Relaxed structures from a DFT study of gaseous Y(OMe); name: methoxoyttrium

They can include metastable forms and fragments. An ion may have rearranged or come apart. Learned potentials proposed many of the starting structures.

The neutral form of Y(OMe) (1 C, 3 H, 1 O and 1 Y atoms, singlet), relaxed in ωB97X-D3(BJ):
6
pbc="F F F"
Y -1.54 1.274 -1.88
C 0.337 -0.279 0.412
O -0.45 0.371 -0.547
H -0.292 -0.675 1.215
H 0.885 -1.11 -0.046
H 1.06 0.419 0.846

The cation of Y(OMe) (1 C, 3 H, 1 O and 1 Y atoms, charge +1, doublet), relaxed in ωB97X-D3(BJ):
6
pbc="F F F"
Y -1.509 1.25 -1.858
C 0.342 -0.283 0.421
O -0.457 0.376 -0.56
H -0.307 -0.664 1.21
H 0.876 -1.108 -0.052
H 1.054 0.43 0.838
